Relaxed structures from a DFT study of the intrinsic stacking fault on (111) in a random zinc-blende In0.5Al0.5P alloy

They can include metastable forms and reference structures, such as a clean host or a free molecule. Learned potentials proposed many of the starting structures, and made any amorphous part.

The alloy (36 Al, 36 In and 72 P atoms), relaxed in r2SCAN:
144
Lattice="12.0591 -6.9623 0 0 13.9247 0 0 -2.3208 19.713" pbc="T T T"
Al 10.062 -5.779 0.36
In 8.157 -2.366 0.436
In 1.966 1.261 0.401
In 6.065 1.262 0.409
Al 0.002 4.648 0.411
In 11.994 4.631 0.378
Al 4.015 4.69 0.376
Al 7.995 4.679 0.395
In 6.037 8.032 0.424
Al 1.996 8.062 0.406
Al 10.067 1.137 0.454
In 4.017 11.526 0.46
P 10.043 -5.673 2.766
P 11.972 -2.367 2.811
P 10.038 1.026 2.831
P 4.136 4.613 2.779
P 7.895 4.713 2.774
P 2.148 8.171 2.772
P 5.911 1.215 2.929
P 12.025 4.673 2.886
P 4.052 -2.457 2.984
P 8.157 -2.428 2.972
P 1.995 1.329 2.958
P 6.043 8.107 2.996
Al 12.008 -4.605 3.63
In 2.033 5.782 3.612
Al 8.057 -4.693 3.683
In 6.095 -1.174 3.734
Al 10.061 -1.208 3.671
In 2.027 -1.115 3.724
In 8.033 2.34 3.74
Al 4.013 2.4 3.678
Al 6.007 5.815 3.693
In 9.959 5.867 3.674
In 0.034 9.247 3.709
Al 4.048 9.23 3.736
P 12.036 -4.663 5.997
P 8.031 -4.815 6.057
P 9.981 -1.095 6.051
P 4.155 2.404 6.059
P 6.021 5.791 6.108
P 2.097 5.904 6.148
P 3.899 9.223 6.13
P 2.013 -1.265 6.241
P 9.882 5.702 6.218
P 6.198 -1.112 6.254
P 8.069 2.328 6.306
P 12.054 2.455 6.259
In 2.023 3.5 6.906
Al 6.075 3.526 6.921
Al 7.984 6.911 6.936
Al 4.066 6.967 6.902
In 11.976 -7.009 7.001
In 6.022 -3.537 6.981
In 10.006 -3.483 6.966
In 4.063 0.022 6.977
Al 8.117 0.03 7.013
In 12.04 0.031 7.033
Al 10.04 3.468 7.015
Al 2.011 10.431 7.023
P 6.036 3.506 9.286
P 4.051 7 9.266
P 8.119 7.04 9.313
P 8.213 -0.088 9.41
P 10.186 3.379 9.388
P 1.836 3.526 9.434
P 2.027 10.576 9.421
P 11.893 -7.03 9.546
P 10.02 -3.513 9.531
P 6.051 -3.347 9.529
P 3.995 -0.084 9.501
P 11.958 -0.103 9.579
In 6.101 1.134 10.178
Al 12.047 4.616 10.231
In 3.968 4.654 10.231
In 8.122 4.655 10.217
In 2.008 8.143 10.233
Al 9.996 -5.794 10.265
Al 11.972 -2.375 10.319
Al 4.032 -2.314 10.271
Al 8.08 -2.329 10.287
In 1.932 1.151 10.301
Al 10.07 1.153 10.262
In 6.063 8.149 10.312
P 10.046 1.31 12.646
P 11.975 4.6 12.62
P 9.901 -5.766 12.663
P 12.016 -2.49 12.715
P 4.138 -2.377 12.66
P 8.06 -2.442 12.69
P 6.043 1.236 12.699
P 1.987 1.277 12.819
P 3.908 4.693 12.784
P 8.139 4.739 12.777
P 2.146 8.032 12.772
P 6.042 8.055 12.877
Al 10.022 -3.554 13.507
Al 6.064 -3.538 13.482
In 8.051 -0.014 13.53
In 12.039 -0.049 13.489
Al 10.052 3.535 13.534
In 2.009 10.439 13.537
In 11.983 -6.946 13.572
In 4.037 0.013 13.595
Al 1.987 3.51 13.586
In 6.04 3.575 13.639
Al 4.053 6.913 13.584
Al 8.066 6.97 13.584
P 10.061 -3.654 15.909
P 5.997 -3.491 15.857
P 11.968 -0.042 16.02
P 2.124 3.435 15.98
P 10.056 3.617 15.95
P 4.027 6.794 15.956
P 8.211 6.878 15.982
P 0.057 0.026 16.133
P 7.879 0.079 16.06
P 4.016 0.173 16.146
P 1.86 10.524 16.072
P 6.075 3.545 16.194
Al 10.111 -5.859 16.821
In 3.995 -2.272 16.834
In 8.056 -2.346 16.809
Al 8.1 4.656 16.847
Al 11.994 4.714 16.838
In 2.003 8.088 16.807
In 6.085 8.059 16.752
Al 2.015 1.225 16.866
In 9.969 1.233 16.885
Al 5.995 1.264 16.883
In 0.012 4.551 16.886
Al 4.028 4.59 16.859
P 10.208 -5.864 19.214
P 11.959 4.696 19.216
P 4.018 -2.327 19.349
P 8.154 -2.285 19.347
P 2.014 1.348 19.267
P 6.007 1.344 19.257
P 3.906 4.595 19.253
P 8.178 4.594 19.252
P 1.973 7.965 19.33
P 6.089 8.087 19.279
P 9.883 1.077 19.428
P 12.039 -2.338 19.451

The alloy (36 Al, 36 In and 72 P atoms), relaxed in r2SCAN:
144
Lattice="12.0591 -6.9623 0 0 13.9247 0 2.0099 1.1604 19.7138" pbc="T T T"
In 8.151 -2.366 0.429
Al 12.053 -2.313 0.408
In 1.964 1.254 0.401
In 6.063 1.27 0.413
In 11.996 4.633 0.373
Al 4.021 4.699 0.376
Al 7.996 4.683 0.398
In 6.033 8.03 0.431
Al 1.999 8.056 0.406
Al 10.061 8.143 0.36
Al 10.068 1.138 0.456
In 4.023 11.53 0.456
P 11.965 -2.369 2.806
P 10.039 1.025 2.831
P 4.141 4.613 2.78
P 7.893 4.71 2.778
P 2.148 8.164 2.773
P 10.044 8.245 2.767
P 5.911 1.22 2.933
P 12.027 4.677 2.883
P 8.151 -2.429 2.964
P 1.992 1.323 2.96
P 6.041 8.103 3.001
P 4.055 11.466 2.98
Al 12.007 -4.604 3.629
In 2.031 5.773 3.604
In 6.093 -1.17 3.729
Al 10.055 -1.21 3.665
In 8.037 2.34 3.748
In 12.094 2.289 3.701
Al 4.007 2.399 3.677
Al 6.009 5.814 3.705
In 9.957 5.859 3.68
Al 4.047 9.231 3.734
Al 8.058 9.231 3.677
In 2.033 12.805 3.731
P 12.036 -4.651 5.998
P 9.978 -1.093 6.043
P 8.035 9.114 6.05
P 4.145 2.405 6.059
P 6.025 5.791 6.124
P 2.1 5.896 6.136
P 3.902 9.232 6.127
P 6.199 -1.1 6.246
P 9.88 5.691 6.227
P 8.077 2.331 6.316
P 12.059 2.468 6.25
P 2.027 12.661 6.25
In 2.02 3.502 6.932
Al 6.069 3.514 6.917
Al 7.993 6.922 6.942
Al 4.058 6.973 6.889
In 10.002 -3.477 6.97
In 4.072 0.03 6.998
Al 8.118 0.031 7.013
In 12.045 0.04 6.992
Al 10.052 3.46 7.048
In 11.976 6.918 6.969
Al 2.013 10.43 7.032
In 6.03 10.4 6.965
P 4.025 7.013 9.249
P 6.02 3.471 9.278
P 8.131 7.066 9.323
P 8.213 -0.093 9.41
P 10.2 3.358 9.437
P 2.026 10.565 9.435
P 10.014 -3.503 9.537
P 4.006 -0.077 9.527
P 11.962 -0.099 9.523
P 1.832 3.524 9.469
P 11.889 6.895 9.502
P 6.061 10.599 9.509
In 8.102 4.656 10.144
In 6.122 1.118 10.242
Al 12.062 4.644 10.245
In 3.98 4.672 10.209
Al 8.078 -2.321 10.314
Al 11.957 -2.34 10.302
In 1.913 1.131 10.299
Al 10.082 1.101 10.283
In 1.983 8.129 10.262
Al 10.031 8.146 10.274
In 6.041 8.17 10.258
Al 4.038 11.602 10.263
P 12.064 4.777 12.637
P 4.133 11.506 12.646
P 8.05 -2.37 12.74
P 11.926 -2.289 12.691
P 10.071 1.032 12.688
P 8.038 4.706 12.672
P 10.129 8.21 12.678
P 1.918 1.133 12.82
P 6.172 1.117 12.787
P 4.008 4.766 12.751
P 1.981 7.962 12.816
P 5.912 8.161 12.797
Al 10.055 -3.484 13.529
Al 8.097 -0.074 13.5
Al 12.029 -0.074 13.524
In 10.054 3.463 13.509
Al 12.018 7.004 13.547
In 2.001 10.414 13.514
Al 6.056 10.413 13.507
In 4.036 -0.046 13.554
In 1.959 3.541 13.615
In 6.037 3.523 13.624
Al 4.007 6.974 13.604
In 8.054 7.049 13.618
P 10.213 -3.577 15.942
P 12.065 -0.173 15.922
P 8.02 -0.031 15.87
P 6.034 10.284 15.898
P 9.882 3.557 16.045
P 4.139 6.904 15.994
P 12.041 7.091 15.96
P 1.926 10.414 16.039
P 3.877 0.061 16.088
P 2.074 3.52 16.166
P 6.021 3.659 16.169
P 8.087 7.025 16.176
In 8.094 -2.407 16.745
Al 12.107 -2.383 16.816
In 10.064 1.138 16.817
Al 1.941 1.226 16.824
In 6.012 1.201 16.828
Al 6.042 8.082 16.833
Al 10.099 8.139 16.849
In 4.03 11.56 16.826
Al 4.027 4.71 16.904
Al 8.007 4.748 16.883
In 11.968 4.709 16.891
In 2.024 8.034 16.88
P 13.966 -5.748 19.206
P 12.209 -2.387 19.211
P 5.919 8.083 19.236
P 8.097 -2.364 19.271
P 6.032 1.158 19.347
P 4.026 4.831 19.294
P 8.02 4.831 19.257
P 10.182 8.079 19.254
P 3.989 11.443 19.343
P 10.161 1.201 19.353
P 11.891 4.559 19.433
P 1.989 8.107 19.449

The alloy (36 Al, 36 In and 72 P atoms), relaxed in r2SCAN:
144
Lattice="12.0591 -6.9623 0 0 13.9247 0 -2.0099 1.1604 19.7131" pbc="T T T"
Al 10.061 -5.781 0.367
In 8.156 -2.371 0.425
In 1.969 1.266 0.405
In 6.061 1.263 0.406
Al -0.002 4.648 0.413
In 11.997 4.636 0.373
Al 4.012 4.699 0.376
Al 7.999 4.683 0.397
In 6.029 8.022 0.428
Al 1.997 8.059 0.407
Al 10.07 1.138 0.454
In 4.017 11.535 0.452
P 10.043 -5.68 2.773
P 10.042 1.024 2.83
P -0.088 4.591 2.813
P 4.137 4.612 2.78
P 7.898 4.715 2.779
P 2.147 8.165 2.773
P 5.913 1.218 2.928
P -0.027 11.642 2.882
P 8.156 -2.433 2.96
P 1.996 1.332 2.963
P 6.043 8.098 2.999
P 4.052 11.468 2.976
Al -0.054 2.355 3.637
In 2.034 5.776 3.614
In 6.095 -1.173 3.719
Al 10.057 -1.212 3.663
In 2.033 -1.111 3.727
In 8.039 2.342 3.738
Al 4.014 2.399 3.683
Al 6.005 5.809 3.704
In 9.965 5.859 3.687
Al 4.049 9.229 3.724
Al 8.056 9.231 3.681
In 0.033 9.255 3.702
P 9.974 -1.096 6.039
P -0.034 2.299 6.007
P 4.151 2.402 6.068
P 6.013 5.783 6.124
P 2.099 5.894 6.148
P 8.025 9.117 6.056
P 3.898 9.226 6.113
P 6.198 -1.105 6.235
P 9.886 5.694 6.235
P 2.022 12.669 6.243
P 8.077 2.335 6.304
P -0.006 9.438 6.252
In 2.014 3.49 6.921
Al 6.077 3.508 6.933
Al 7.982 6.912 6.922
Al 4.058 6.977 6.903
In 9.997 -3.477 6.98
In 4.075 0.02 6.995
Al 8.113 0.038 6.995
In -0.02 7.008 6.982
Al 2.02 10.437 7.007
In 6.011 10.401 6.966
In -0.079 13.875 7.012
Al 10.044 3.463 7.056
P 6.04 3.46 9.301
P 4.034 7.03 9.271
P 8.12 7.048 9.289
P 8.204 -0.083 9.383
P 2.046 10.574 9.398
P 6.033 -3.322 9.511
P 4.011 -0.097 9.522
P 10.188 3.358 9.451
P 1.824 3.509 9.453
P -0.101 6.875 9.51
P 10.009 -3.501 9.554
P -0.157 13.846 9.559
In 3.973 4.665 10.165
In 8.103 4.671 10.2
Al 9.998 8.127 10.248
In 1.971 8.158 10.238
Al 0.029 11.56 10.241
Al 8.051 -2.302 10.272
In 1.948 1.13 10.327
In 6.114 1.097 10.263
Al 10.068 1.093 10.28
Al -0.091 4.637 10.284
In 6.07 8.181 10.27
Al 4.021 11.6 10.317
P 9.939 8.09 12.635
P 0.131 11.502 12.629
P 7.914 -2.267 12.667
P 10.009 1.005 12.685
P 4.026 4.708 12.689
P -0.021 4.753 12.66
P 8.045 4.791 12.75
P 4.028 11.544 12.745
P 6.069 1.037 12.82
P 1.907 8.169 12.785
P 6.125 8.211 12.814
P 2.129 1.111 12.85
Al 6.048 -3.457 13.546
Al 4.068 -0.087 13.523
Al 8.044 -0.071 13.541
In 10.062 3.43 13.492
Al -0.026 6.971 13.529
Al 2.041 10.411 13.52
In -0.034 13.882 13.526
In 10.001 -3.448 13.555
In 2.001 3.538 13.614
In 6.028 3.477 13.569
In 4.024 7.044 13.649
Al 8.039 7.025 13.579
P 8.07 -0.174 15.933
P 3.996 -0.034 15.89
P 0.116 6.901 15.937
P 2.014 10.284 15.906
P 6.199 -3.557 15.956
P 9.973 3.433 16.021
P 8.045 7.103 15.983
P 10.119 -3.453 16.12
P 5.857 3.564 16.093
P -0.164 13.984 16.066
P 1.997 3.667 16.16
P 4.064 7.029 16.2
Al 9.989 -5.727 16.843
Al 8.106 -2.385 16.814
In 6.052 1.13 16.817
In 1.975 1.204 16.808
Al 2.009 8.077 16.824
Al 6.086 8.15 16.847
In 4.071 11.517 16.762
In 0.003 11.56 16.818
In 10.085 1.064 16.887
Al 0 4.714 16.877
In 7.966 4.708 16.887
Al 3.977 4.754 16.904
P 9.953 -5.74 19.219
P 8.199 -2.39 19.21
P 1.889 8.081 19.23
P 2.005 1.16 19.331
P 0.001 4.836 19.274
P 3.994 4.832 19.272
P 6.164 8.08 19.253
P -0.034 11.445 19.336
P 4.074 11.557 19.284
P 6.145 1.196 19.354
P 7.876 4.56 19.431
P 10.032 1.142 19.452

The alloy (36 Al, 36 In and 72 P atoms), relaxed in r2SCAN:
144
Lattice="12.0591 -6.9623 0 0 13.9247 0 2.0099 1.1604 19.7129" pbc="T T T"
Al 10.04 8.141 0.348
In 8.16 -2.375 0.439
Al 12.058 -2.305 0.413
In 1.959 1.261 0.429
In 6.056 1.267 0.394
In 11.987 4.627 0.365
Al 4.022 4.697 0.357
Al 7.983 4.67 0.402
In 6.031 8.036 0.449
Al 2.012 8.069 0.4
Al 10.076 1.134 0.463
In 4.019 11.528 0.46
P 11.97 -2.365 2.811
P 10.046 1.023 2.839
P 4.143 4.611 2.766
P 7.892 4.705 2.779
P 2.155 8.173 2.768
P 10.035 8.247 2.76
P 5.908 1.224 2.918
P 12.027 4.672 2.876
P 8.159 -2.432 2.972
P 1.993 1.329 2.982
P 6.043 8.105 3.018
P 4.051 11.467 2.982
Al 11.998 -4.603 3.63
In 2.039 5.78 3.596
In 6.094 -1.167 3.714
Al 10.061 -1.211 3.677
In 8.035 2.335 3.743
In 12.1 2.289 3.705
Al 4.013 2.403 3.682
Al 6.006 5.808 3.701
In 9.959 5.86 3.67
Al 4.047 9.234 3.744
Al 8.06 9.233 3.693
In 2.026 12.805 3.731
P 12.025 -4.656 5.999
P 9.98 -1.098 6.056
P 4.151 2.402 6.064
P 6.02 5.783 6.117
P 2.105 5.902 6.129
P 8.034 9.118 6.068
P 3.899 9.235 6.138
P 6.196 -1.102 6.23
P 9.879 5.69 6.214
P 2.013 12.661 6.25
P 8.07 2.325 6.311
P 12.058 2.467 6.253
In 2.017 3.504 6.905
Al 6.072 3.511 6.931
Al 7.987 6.911 6.926
Al 4.065 6.973 6.892
In 10.006 -3.479 6.998
In 4.068 0.019 6.986
Al 8.112 0.027 7.008
In 12.051 0.041 6.998
Al 10.044 3.459 7.032
In 11.966 6.917 6.986
Al 2.008 10.436 7.039
In 6.024 10.409 6.974
P 6.034 3.471 9.3
P 4.052 7.013 9.252
P 8.126 7.046 9.298
P 8.202 -0.098 9.401
P 10.189 3.356 9.417
P 1.835 3.53 9.435
P 2.019 10.576 9.445
P 4.004 -0.098 9.513
P 11.983 -0.082 9.532
P 11.882 6.897 9.525
P 6.058 10.616 9.521
P 10.032 -3.501 9.574
In 6.104 1.106 10.236
Al 10.072 1.1 10.246
Al 12.038 4.633 10.244
In 3.975 4.664 10.196
In 8.116 4.655 10.175
In 6.069 8.187 10.244
Al 8.086 -2.318 10.319
Al 11.989 -2.323 10.305
In 1.929 1.139 10.256
In 2.015 8.143 10.251
Al 9.999 8.131 10.269
Al 4.025 11.596 10.295
P 10.055 1.011 12.623
P 11.929 4.695 12.627
P 8.085 -2.348 12.738
P 12.072 -2.205 12.687
P 3.935 4.722 12.733
P 8.099 4.696 12.715
P 9.891 8.079 12.661
P 4.111 11.518 12.694
P 6.031 1.036 12.775
P 1.954 1.176 12.757
P 2.178 8.067 12.796
P 6.058 8.248 12.779
Al 6.071 -1.236 13.481
Al 10.074 -1.197 13.494
In 12.084 2.292 13.467
Al 10.005 5.842 13.512
Al 4.086 9.276 13.545
Al 8.035 9.286 13.548
In 2.003 12.72 13.548
In 11.946 -4.606 13.568
In 4.001 2.345 13.607
In 8.083 2.306 13.562
Al 2 5.807 13.561
In 6.024 5.858 13.613
P 10.206 -1.233 15.893
P 6.073 -1.149 15.85
P 9.92 5.893 15.925
P 4.154 9.188 15.925
P 12.125 2.353 15.991
P 2.01 5.659 15.964
P 8.045 9.108 15.959
P 11.984 -4.655 16.122
P 8.059 2.489 16.095
P 1.987 12.91 16.092
P 3.873 2.428 16.151
P 5.981 5.782 16.158
In 8.1 -2.393 16.744
Al 12.106 -2.372 16.807
In 10.089 1.144 16.845
In 5.992 1.2 16.823
Al 8.019 4.749 16.836
Al 6.054 8.073 16.828
Al 10.027 8.099 16.838
In 4.045 11.578 16.796
Al 1.936 1.239 16.859
Al 3.983 4.682 16.893
In 11.968 4.705 16.884
In 2.071 8.054 16.875
P 13.965 -5.74 19.241
P 12.225 -2.384 19.206
P 8.02 4.832 19.224
P 5.931 8.088 19.238
P 8.101 -2.36 19.277
P 6.012 1.154 19.349
P 4.017 4.828 19.291
P 10.153 8.057 19.251
P 3.987 11.452 19.321
P 10.166 1.192 19.381
P 11.877 4.548 19.43
P 2.007 8.117 19.448

The alloy (36 Al, 36 In and 72 P atoms), relaxed in r2SCAN:
144
Lattice="12.0591 -6.9623 0 0 13.9247 0 -2.0099 1.1604 19.7106" pbc="T T T"
Al 10.054 -5.781 0.349
In 8.177 -2.378 0.44
In 1.942 1.269 0.411
In 6.049 1.267 0.402
Al 0.004 4.64 0.404
In 11.981 4.643 0.394
Al 4.011 4.691 0.377
Al 7.988 4.678 0.374
Al 2.011 8.062 0.393
Al 10.073 1.135 0.47
In 6.032 8.026 0.46
In 4.003 11.534 0.45
P 10.04 -5.678 2.76
P 10.044 1.026 2.845
P -0.09 4.588 2.805
P 4.135 4.607 2.779
P 7.89 4.708 2.761
P 2.156 8.171 2.763
P 5.907 1.224 2.924
P -0.036 11.646 2.897
P 8.163 -2.433 2.973
P 1.986 1.332 2.969
P 6.042 8.1 3.026
P 4.046 11.468 2.976
Al -0.06 2.356 3.637
In 2.032 5.78 3.597
In 6.093 -1.17 3.708
Al 10.064 -1.212 3.673
In 2.029 -1.112 3.736
In 8.032 2.341 3.741
Al 4.007 2.397 3.687
Al 6.006 5.802 3.702
In 9.948 5.863 3.677
Al 4.046 9.235 3.74
Al 8.062 9.23 3.691
In 0.043 9.254 3.703
P -0.032 2.302 6.006
P 9.986 -1.099 6.051
P 4.149 2.398 6.072
P 6.022 5.777 6.12
P 2.107 5.899 6.129
P 8.039 9.114 6.066
P 3.899 9.234 6.134
P 6.196 -1.101 6.226
P 9.877 5.693 6.223
P 8.07 2.329 6.308
P 0.002 9.433 6.253
P 2.014 12.664 6.254
In 2.015 3.502 6.912
Al 6.071 3.508 6.941
Al 7.983 6.911 6.935
Al 4.068 6.973 6.888
In 10.009 -3.478 6.997
In 4.068 0.016 6.996
Al 8.115 0.028 6.995
Al 10.043 3.459 7.031
In -0.004 7.005 6.989
Al 2.012 10.438 7.041
In 6.027 10.407 6.96
In -0.093 13.877 7.001
P 4.052 7.015 9.248
P 6.028 3.466 9.315
P 8.115 7.047 9.309
P 8.204 -0.095 9.386
P 10.182 3.355 9.415
P 1.826 3.53 9.443
P 2.021 10.58 9.448
P 6.06 -3.308 9.503
P 3.991 -0.101 9.524
P -0.072 6.88 9.519
P -0.183 13.856 9.544
P 10.032 -3.5 9.572
In 6.101 1.089 10.231
Al 10.08 1.095 10.232
In 3.965 4.67 10.196
In 8.113 4.655 10.189
In 2.015 8.147 10.242
Al -0.028 11.584 10.247
Al 8.085 -2.313 10.297
In 1.921 1.145 10.281
Al -0.076 4.648 10.31
Al 9.989 8.135 10.276
In 6.06 8.198 10.251
Al 4.038 11.588 10.299
P 10.072 0.995 12.605
P -0.139 11.631 12.63
P 8.086 -2.341 12.708
P 3.917 4.733 12.731
P 8.103 4.697 12.734
P 0.003 4.78 12.694
P 9.877 8.092 12.669
P 4.143 11.499 12.7
P 6.035 1.006 12.769
P 1.949 1.185 12.789
P 2.179 8.07 12.782
P 6.05 8.269 12.789
Al 8.022 -4.603 13.55
Al 6.098 -1.255 13.519
Al 10.049 -1.201 13.508
In 8.095 2.279 13.511
Al 10.016 5.856 13.515
In 0.026 9.227 13.495
In 2.02 12.694 13.479
In 4.031 2.35 13.582
In -0.131 2.384 13.567
Al 1.987 5.828 13.578
In 6.014 5.873 13.588
Al 4.068 9.264 13.585
P 10.058 -1.291 15.921
P 6.193 -1.249 15.914
P 10.04 5.971 15.92
P 2.06 -1.155 16
P 8.131 2.348 16.026
P 1.959 5.779 15.996
P 4.028 9.108 15.987
P 0.128 9.184 16.031
P 7.993 9.272 15.969
P -0.163 2.437 16.117
P 4.041 2.494 16.115
P 5.903 5.889 16.12
Al 9.968 -5.728 16.803
Al 8.112 -2.392 16.767
In 6.077 1.142 16.845
In 1.958 1.229 16.831
Al -0.026 4.697 16.836
Al 2.044 8.04 16.823
Al 6.039 8.137 16.839
In 4.101 11.518 16.798
In -0.018 11.597 16.808
In 10.109 1.067 16.915
Al 3.957 4.747 16.855
In 8.013 4.712 16.885
P 8.214 -2.395 19.178
P 0.005 4.832 19.249
P 3.978 4.834 19.238
P 1.916 8.07 19.236
P 6.148 8.083 19.25
P 9.939 8.176 19.196
P -0.061 11.455 19.331
P 4.083 11.562 19.32
P 1.98 1.167 19.355
P 6.143 1.193 19.385
P 7.876 4.551 19.431
P 10.039 1.14 19.474

The alloy (36 Al, 36 In and 72 P atoms), relaxed in r2SCAN:
144
Lattice="12.0591 -6.9623 0 0 13.9247 0 0 -2.3208 19.715" pbc="T T T"
Al 10.05 -5.787 0.383
In 8.164 -2.354 0.427
Al 12.053 -2.313 0.393
In 1.956 1.253 0.424
In 6.063 1.253 0.404
In 11.991 4.628 0.352
Al 4.019 4.677 0.372
Al 7.988 4.655 0.378
In 6.034 8.038 0.445
Al 2 8.072 0.41
Al 10.068 1.128 0.468
In 4.006 11.539 0.453
P 10.039 -5.68 2.783
P 11.969 -2.366 2.798
P 10.037 1.018 2.841
P 4.141 4.604 2.776
P 7.889 4.699 2.762
P 2.148 8.174 2.775
P 5.908 1.212 2.923
P 12.022 4.671 2.865
P 4.044 -2.458 2.977
P 8.162 -2.428 2.963
P 1.99 1.322 2.978
P 6.043 8.104 3.017
Al 12.002 -4.6 3.634
In 2.036 5.778 3.595
Al 8.057 -4.688 3.694
In 6.093 -1.179 3.715
Al 10.063 -1.215 3.677
In 2.019 -1.125 3.731
In 8.031 2.335 3.741
Al 4.011 2.395 3.681
Al 6.008 5.807 3.698
In 9.953 5.852 3.667
Al 4.046 9.234 3.742
In 0.033 9.252 3.703
P 12.027 -4.65 6.003
P 8.034 -4.803 6.071
P 9.986 -1.1 6.055
P 4.152 2.404 6.062
P 6.02 5.786 6.117
P 2.107 5.905 6.131
P 3.9 9.236 6.138
P 2.012 -1.264 6.246
P 6.2 -1.106 6.23
P 9.877 5.693 6.213
P 8.073 2.328 6.306
P 0 9.433 6.252
In 2.019 3.506 6.908
Al 6.076 3.514 6.925
Al 7.985 6.914 6.929
Al 4.066 6.976 6.901
In 11.967 -7.006 6.981
In 6.023 -3.518 6.983
In 10.006 -3.477 7.006
In 4.069 0.018 6.971
Al 8.117 0.028 6.999
In 12.053 0.043 6.999
Al 10.045 3.462 7.027
Al 2.011 10.437 7.04
P 6.04 3.473 9.292
P 4.047 7.015 9.267
P 8.121 7.044 9.304
P 8.209 -0.096 9.39
P 10.194 3.36 9.407
P 1.832 3.527 9.438
P 2.024 10.578 9.448
P 11.885 -7.03 9.519
P 6.053 -3.318 9.53
P 4.004 -0.097 9.493
P 11.979 -0.086 9.533
P 10.024 -3.504 9.586
In 1.934 1.134 10.25
In 6.107 1.102 10.207
Al 10.075 1.111 10.24
Al 12.042 4.632 10.238
In 3.979 4.656 10.188
In 8.124 4.651 10.178
Al 10.001 -5.803 10.27
Al 4.029 -2.315 10.298
Al 8.074 -2.31 10.316
Al 11.985 -2.326 10.312
In 2.003 8.149 10.263
In 6.068 8.18 10.274
P 10.056 1.036 12.616
P 11.932 4.695 12.62
P 9.902 -5.861 12.661
P 4.115 -2.373 12.7
P 8.065 -2.324 12.731
P 6.033 1.036 12.739
P 1.969 1.172 12.75
P 3.945 4.705 12.723
P 8.118 4.687 12.72
P 0.008 4.76 12.696
P 2.154 8.083 12.811
P 6.064 8.246 12.819
Al 8.065 -4.613 13.523
Al 6.066 -1.199 13.524
Al 10.058 -1.174 13.46
Al 2.017 5.804 13.536
Al 10.021 5.825 13.535
In 0.001 9.279 13.526
Al 4.074 9.308 13.518
In 11.96 -4.616 13.555
In 1.991 -1.2 13.563
In 4.021 2.326 13.609
In 8.064 2.294 13.564
In 6.036 5.827 13.614
P 10.118 -1.125 15.837
P 8.207 -4.71 15.912
P 6.036 -0.999 15.92
P 2.135 5.689 15.92
P 4.066 9.315 15.879
P 9.999 5.787 15.967
P 12.049 -4.771 16.099
P 1.86 -1.068 16.115
P 7.912 2.406 16.098
P 12.031 2.479 16.073
P 3.971 2.297 16.158
P 6.031 5.621 16.154
Al 10.089 -5.884 16.813
In 3.997 -2.257 16.808
In 8.077 -2.302 16.773
Al 5.988 1.225 16.837
Al 11.977 4.729 16.838
In 2.029 8.096 16.772
In 6.093 8.082 16.782
Al 1.983 1.182 16.895
In 9.989 1.182 16.88
In 0.029 4.61 16.882
Al 4.017 4.57 16.883
Al 8.067 4.638 16.877
P 10.201 -5.887 19.213
P 6 1.325 19.226
P 11.948 4.707 19.226
P 4.007 -2.316 19.334
P 8.159 -2.273 19.326
P 2.011 1.334 19.292
P 3.906 4.593 19.28
P 8.167 4.584 19.281
P 1.976 7.967 19.304
P 6.088 8.098 19.309
P 9.883 1.05 19.426
P 12.043 -2.32 19.452
